Relaxed structures from a DFT study of the step Cl* + H* → HCl(g) (at two neighbouring top atoms (Si-Cl and Si-H)) on otherwise H-covered 4H-SiC(0001)

They can include metastable forms, forms that only their symmetry keeps from distorting, and reference structures, such as a clean host or a free molecule. Many lattices were held, and may come from another functional. Learned potentials proposed many of the starting structures, and made any amorphous part.

A slab (48 C, 1 Cl, 23 H and 48 Si atoms), relaxed in r2SCAN+rVV10 with the first 36 atoms held:
120
Lattice="10.6518 0 0 -5.3259 9.2247 0 0 0 21" pbc="T T F"
H 1.775 0 4.75
H 7.101 0 4.75
H -0.888 1.538 4.75
H 4.438 1.538 4.75
H 1.775 3.075 4.75
H 7.101 3.075 4.75
H -0.888 4.612 4.75
H 4.438 4.612 4.75
H -3.551 6.15 4.75
H 1.775 6.15 4.75
H -0.888 7.687 4.75
H 4.438 7.687 4.75
C 1.775 0 5.83
C 7.101 0 5.83
C -0.888 1.538 5.83
C 4.438 1.538 5.83
C 1.775 3.075 5.83
C 7.101 3.075 5.83
C -0.888 4.612 5.83
C 4.438 4.612 5.83
C -3.551 6.15 5.83
C 1.775 6.15 5.83
C -0.888 7.687 5.83
C 4.438 7.687 5.83
Si 3.551 0 6.457
Si 8.877 0 6.457
Si 0.888 1.538 6.457
Si 6.213 1.538 6.457
Si -1.775 3.075 6.457
Si 3.551 3.075 6.457
Si 0.888 4.612 6.457
Si 6.213 4.612 6.457
Si -1.775 6.15 6.457
Si 3.551 6.15 6.457
Si -4.438 7.687 6.457
Si 0.888 7.687 6.457
C 3.55 0.001 8.337
C 8.877 0 8.337
C 0.888 1.538 8.338
C 6.213 1.538 8.337
C -1.775 3.075 8.337
C 3.55 3.075 8.338
C 0.888 4.612 8.338
C 6.213 4.612 8.337
C -1.775 6.15 8.337
C 3.55 6.149 8.337
C -4.438 7.687 8.337
C 0.887 7.687 8.337
Si 0 0.001 8.971
Si 5.326 0 8.97
Si 2.663 1.538 8.972
Si 7.989 1.538 8.97
Si 0 3.075 8.972
Si 5.325 3.075 8.971
Si -2.663 4.612 8.97
Si 2.663 4.612 8.972
Si 0 6.149 8.971
Si 5.326 6.15 8.97
Si -2.663 7.688 8.97
Si 2.663 7.687 8.97
C 0.001 0.001 10.861
C 5.325 0 10.858
C 2.662 1.538 10.864
C 7.989 1.538 10.858
C 0.001 3.075 10.864
C 5.325 3.075 10.861
C -2.662 4.612 10.858
C 2.663 4.612 10.863
C 0 6.149 10.861
C 5.325 6.15 10.858
C -2.663 7.688 10.858
C 2.663 7.687 10.858
Si 3.551 0 11.489
Si 8.876 0 11.486
Si 0.887 1.537 11.491
Si 6.214 1.537 11.486
Si -1.776 3.075 11.489
Si 3.551 3.075 11.491
Si 0.887 4.613 11.491
Si 6.214 4.613 11.486
Si -1.776 6.15 11.486
Si 3.551 6.15 11.489
Si -4.438 7.687 11.486
Si 0.888 7.688 11.486
C 3.551 0 13.373
C 0.888 1.539 13.385
C 6.215 1.538 13.366
C -1.776 3.075 13.373
C 3.549 3.075 13.384
C 0.888 4.611 13.384
C 6.215 4.612 13.366
C -1.776 6.151 13.367
C 3.551 6.15 13.373
C 0.887 7.688 13.366
C 6.213 7.687 13.366
C 3.55 9.224 13.366
Si 7.101 0 13.987
Si 4.444 1.532 13.997
Si 9.756 1.535 13.997
Si 1.775 3.075 13.971
Si 7.099 3.075 13.989
Si -0.896 4.615 13.997
Si 4.444 4.618 13.997
Si -3.551 6.15 13.987
Si 1.777 6.158 13.997
Si -0.887 7.686 13.989
Si 4.439 7.689 13.989
Si -3.549 9.217 13.997
H 7.101 0 15.477
H 4.471 1.522 15.484
H 9.734 1.516 15.484
H 7.095 3.075 15.479
H -0.918 4.633 15.484
H 4.471 4.628 15.484
H -3.551 6.15 15.477
H 1.772 6.187 15.484
H -0.885 7.682 15.479
H 4.441 7.693 15.479
H -3.554 9.188 15.484
Cl 1.776 3.076 16.042

A slab (48 C, 1 Cl, 23 H and 48 Si atoms), relaxed in rev-vdW-DF2 with the first 36 atoms held:
120
Lattice="10.6518 0 0 -5.3259 9.2247 0 0 0 21" pbc="T T F"
H 1.775 0 4.75
H 7.101 0 4.75
H -0.888 1.538 4.75
H 4.438 1.538 4.75
H 1.775 3.075 4.75
H 7.101 3.075 4.75
H -0.888 4.612 4.75
H 4.438 4.612 4.75
H -3.551 6.15 4.75
H 1.775 6.15 4.75
H -0.888 7.687 4.75
H 4.438 7.687 4.75
C 1.775 0 5.83
C 7.101 0 5.83
C -0.888 1.538 5.83
C 4.438 1.538 5.83
C 1.775 3.075 5.83
C 7.101 3.075 5.83
C -0.888 4.612 5.83
C 4.438 4.612 5.83
C -3.551 6.15 5.83
C 1.775 6.15 5.83
C -0.888 7.687 5.83
C 4.438 7.687 5.83
Si 3.551 0 6.457
Si 8.877 0 6.457
Si 0.888 1.538 6.457
Si 6.213 1.538 6.457
Si -1.775 3.075 6.457
Si 3.551 3.075 6.457
Si 0.888 4.612 6.457
Si 6.213 4.612 6.457
Si -1.775 6.15 6.457
Si 3.551 6.15 6.457
Si -4.438 7.687 6.457
Si 0.888 7.687 6.457
C 3.55 0.001 8.346
C 8.877 0 8.346
C 0.888 1.538 8.347
C 6.213 1.538 8.346
C -1.775 3.075 8.346
C 3.55 3.075 8.347
C 0.888 4.612 8.347
C 6.213 4.612 8.346
C -1.775 6.15 8.346
C 3.55 6.149 8.346
C -4.438 7.687 8.346
C 0.887 7.687 8.346
Si 0 0.001 8.987
Si 5.326 0 8.986
Si 2.663 1.538 8.988
Si 7.989 1.538 8.986
Si 0 3.075 8.988
Si 5.325 3.075 8.987
Si -2.663 4.612 8.986
Si 2.663 4.612 8.988
Si 0 6.149 8.987
Si 5.326 6.15 8.986
Si -2.663 7.688 8.986
Si 2.663 7.687 8.986
C 0 0.001 10.885
C 5.325 0 10.883
C 2.663 1.538 10.888
C 7.989 1.538 10.883
C 0.001 3.075 10.888
C 5.325 3.075 10.885
C -2.662 4.612 10.883
C 2.663 4.612 10.888
C 0 6.149 10.885
C 5.325 6.15 10.883
C -2.663 7.688 10.883
C 2.663 7.687 10.883
Si 3.551 0 11.52
Si 8.876 0 11.517
Si 0.887 1.537 11.521
Si 6.214 1.537 11.517
Si -1.776 3.075 11.52
Si 3.551 3.075 11.522
Si 0.887 4.613 11.522
Si 6.214 4.613 11.517
Si -1.776 6.15 11.517
Si 3.551 6.15 11.52
Si -4.438 7.686 11.517
Si 0.888 7.688 11.517
C 3.551 0 13.412
C 0.888 1.537 13.423
C 6.215 1.538 13.405
C -1.775 3.075 13.412
C 3.55 3.075 13.423
C 0.888 4.612 13.423
C 6.214 4.612 13.405
C 3.551 6.15 13.412
C -1.776 6.151 13.405
C 0.887 7.688 13.405
C 6.213 7.686 13.405
C 3.55 9.224 13.405
Si 7.101 0 14.033
Si 4.445 1.532 14.044
Si 9.756 1.535 14.043
Si 1.775 3.075 14.012
Si 7.1 3.075 14.035
Si -0.896 4.615 14.043
Si 4.444 4.618 14.044
Si -3.551 6.15 14.033
Si 1.777 6.158 14.044
Si -0.887 7.686 14.035
Si 4.439 7.689 14.035
Si -3.549 9.216 14.043
H 7.101 0 15.535
H 4.474 1.521 15.542
H 9.732 1.515 15.542
H 7.095 3.075 15.537
H -0.92 4.635 15.542
H 4.474 4.629 15.542
H -3.551 6.15 15.535
H 1.772 6.189 15.542
H -0.884 7.682 15.537
H 4.441 7.693 15.537
H -3.554 9.185 15.542
Cl 1.775 3.074 16.101

A slab (48 C, 1 Cl, 23 H and 48 Si atoms), relaxed in PBEsol with the first 36 atoms held:
120
Lattice="10.6518 0 0 -5.3259 9.2247 0 0 0 21" pbc="T T F"
H 1.775 0 4.75
H 7.101 0 4.75
H -0.888 1.538 4.75
H 4.438 1.538 4.75
H 1.775 3.075 4.75
H 7.101 3.075 4.75
H -0.888 4.612 4.75
H 4.438 4.612 4.75
H -3.551 6.15 4.75
H 1.775 6.15 4.75
H -0.888 7.687 4.75
H 4.438 7.687 4.75
C 1.775 0 5.83
C 7.101 0 5.83
C -0.888 1.538 5.83
C 4.438 1.538 5.83
C 1.775 3.075 5.83
C 7.101 3.075 5.83
C -0.888 4.612 5.83
C 4.438 4.612 5.83
C -3.551 6.15 5.83
C 1.775 6.15 5.83
C -0.888 7.687 5.83
C 4.438 7.687 5.83
Si 3.551 0 6.457
Si 8.877 0 6.457
Si 0.888 1.538 6.457
Si 6.213 1.538 6.457
Si -1.775 3.075 6.457
Si 3.551 3.075 6.457
Si 0.888 4.612 6.457
Si 6.213 4.612 6.457
Si -1.775 6.15 6.457
Si 3.551 6.15 6.457
Si -4.438 7.687 6.457
Si 0.888 7.687 6.457
C 3.55 0.001 8.341
C 8.877 0 8.341
C 0.888 1.538 8.341
C 6.213 1.538 8.341
C -1.775 3.075 8.34
C 3.55 3.075 8.341
C 0.888 4.612 8.341
C 6.213 4.612 8.341
C -1.775 6.15 8.341
C 3.55 6.149 8.341
C -4.438 7.687 8.341
C 0.887 7.687 8.341
Si 0 0.001 8.976
Si 5.325 0 8.976
Si 2.663 1.538 8.978
Si 7.989 1.538 8.976
Si 0 3.075 8.978
Si 5.325 3.075 8.977
Si -2.663 4.612 8.976
Si 2.663 4.612 8.978
Si 0 6.149 8.976
Si 5.326 6.15 8.976
Si -2.663 7.688 8.976
Si 2.663 7.687 8.976
C 0.001 0.001 10.869
C 5.325 0 10.867
C 2.663 1.538 10.871
C 7.989 1.538 10.867
C 0.001 3.075 10.871
C 5.325 3.075 10.869
C -2.662 4.612 10.867
C 2.663 4.612 10.871
C 0 6.149 10.869
C 5.325 6.15 10.867
C -2.663 7.688 10.867
C 2.663 7.687 10.867
Si 3.551 0 11.5
Si 8.876 0 11.496
Si 0.887 1.537 11.5
Si 6.214 1.537 11.497
Si -1.776 3.075 11.5
Si 3.551 3.075 11.5
Si 0.887 4.613 11.5
Si 6.214 4.613 11.496
Si -1.776 6.15 11.496
Si 3.551 6.15 11.5
Si -4.438 7.687 11.496
Si 0.888 7.688 11.496
C 3.551 0 13.387
C 8.876 -0.001 13.38
C 0.888 1.538 13.396
C 6.215 1.538 13.38
C -1.775 3.075 13.387
C 3.55 3.075 13.396
C 0.888 4.612 13.396
C 6.214 4.612 13.38
C 3.551 6.15 13.386
C -1.776 6.151 13.38
C 0.887 7.688 13.38
C 6.213 7.687 13.38
Si 7.101 0 14.002
Si 4.444 1.532 14.012
Si 9.757 1.535 14.012
Si 1.775 3.075 13.983
Si 7.1 3.075 14.004
Si -0.895 4.615 14.012
Si 4.444 4.617 14.012
Si -3.551 6.15 14.002
Si 1.777 6.157 14.012
Si -0.887 7.686 14.004
Si 4.439 7.688 14.004
Si -3.549 9.217 14.012
H 7.101 0 15.507
H 4.47 1.524 15.514
H 9.737 1.517 15.514
H 7.095 3.075 15.509
H -0.915 4.633 15.514
H 4.47 4.626 15.514
H -3.551 6.15 15.507
H 1.771 6.184 15.514
H -0.885 7.682 15.509
H 4.441 7.692 15.509
H -3.555 9.191 15.514
Cl 1.775 3.074 16.06
